Relaxed structures: GaAs/Al0.5Ga0.5As0.8125Sb0.1875 on GaAs(001)

Each layer is strained to the substrate's lattice, and an alloy is one quasirandom cell.

A superlattice of the two layers (Al12As43Ga36Sb5), relaxed in r2SCAN:
96
Lattice="7.9917 0 0 0 7.9917 0 0 0 34.465" pbc="T T T"
Ga 7.987 0.088 0.73
Ga 3.968 4.004 0.707
Ga 3.994 7.987 0.667
Ga 0.024 3.916 0.771
As 2.01 0.013 2.118
As 5.976 0.018 2.115
As 5.977 3.982 2.121
As 2.012 3.983 2.168
Ga 1.994 6.004 3.539
Ga 5.996 5.996 3.518
Ga 2.019 1.986 3.564
Ga 5.969 1.999 3.55
As 7.987 1.994 4.943
As 4 5.997 4.943
As 7.986 5.998 4.945
As 3.998 1.994 4.985
Ga 7.989 0.001 6.362
Ga 3.996 4.004 6.37
Ga 7.991 3.995 6.358
Ga 3.998 7.982 6.374
As 1.995 3.998 7.777
As 5.996 3.998 7.777
As 1.995 7.989 7.777
As 5.996 7.989 7.777
Ga 1.999 1.997 9.189
Ga 5.995 1.995 9.185
Ga 1.996 5.994 9.192
Ga 5.997 5.996 9.187
As 4.001 1.992 10.601
As 7.989 1.992 10.599
As 4 5.997 10.598
As 7.989 5.996 10.599
Ga 4.009 3.996 12.002
Ga 7.982 3.997 12
Ga 0.001 7.988 12.018
Ga 3.997 7.989 12.022
As 1.998 3.995 13.382
As 5.998 3.998 13.431
As 1.996 7.985 13.435
As 5.998 7.986 13.439
Ga 1.988 2.024 14.809
Ga 6.003 1.999 14.843
Ga 2.002 5.959 14.82
Ga 5.995 5.989 14.862
As 3.979 2.017 16.214
As 0.019 2.016 16.259
As 0.024 5.968 16.257
As 3.979 5.969 16.259
Ga 3.922 0.02 17.602
Al 0.112 7.983 17.627
Ga 0.005 3.997 17.719
Ga 3.993 3.968 17.688
As 2.024 0.02 19.129
Sb 5.99 0.012 19.129
As 2.016 3.974 19.133
As 5.978 3.964 19.133
Al 2.098 5.991 20.51
Al 2 2.001 20.594
Ga 5.893 5.895 20.601
Al 6.002 2.088 20.689
As 3.979 2.007 22.042
As 0.026 2.012 22.079
Sb 0.015 5.984 22.069
As 3.969 5.981 22.081
Al 3.995 0.024 23.48
Ga 3.981 3.97 23.492
Al 7.989 0.096 23.593
Al 0.012 3.905 23.607
As 2.033 0.035 24.958
As 5.956 0.039 24.957
As 2.034 3.957 24.956
As 5.957 3.965 24.956
Ga 2.074 5.975 26.312
Ga 5.9 5.995 26.333
Al 2.013 2.012 26.415
Ga 5.965 2.004 26.436
As 0.011 2.031 27.839
As 3.976 2.014 27.842
Sb 0.005 5.99 27.845
As 3.974 5.977 27.832
Ga 3.933 0.012 29.217
Al 0.112 0.119 29.327
Ga 3.993 3.978 29.291
Ga 7.987 3.923 29.399
As 2.053 0.044 30.778
Sb 5.97 0.026 30.793
As 5.952 3.943 30.78
As 2.033 3.961 30.772
Al 2.095 5.994 32.13
Ga 5.893 5.886 32.234
Al 2.03 2.009 32.262
Al 5.967 2.091 32.368
As 0.026 2.022 33.708
Sb 0.018 5.977 33.695
As 3.961 5.973 33.705
As 3.97 2.022 33.751
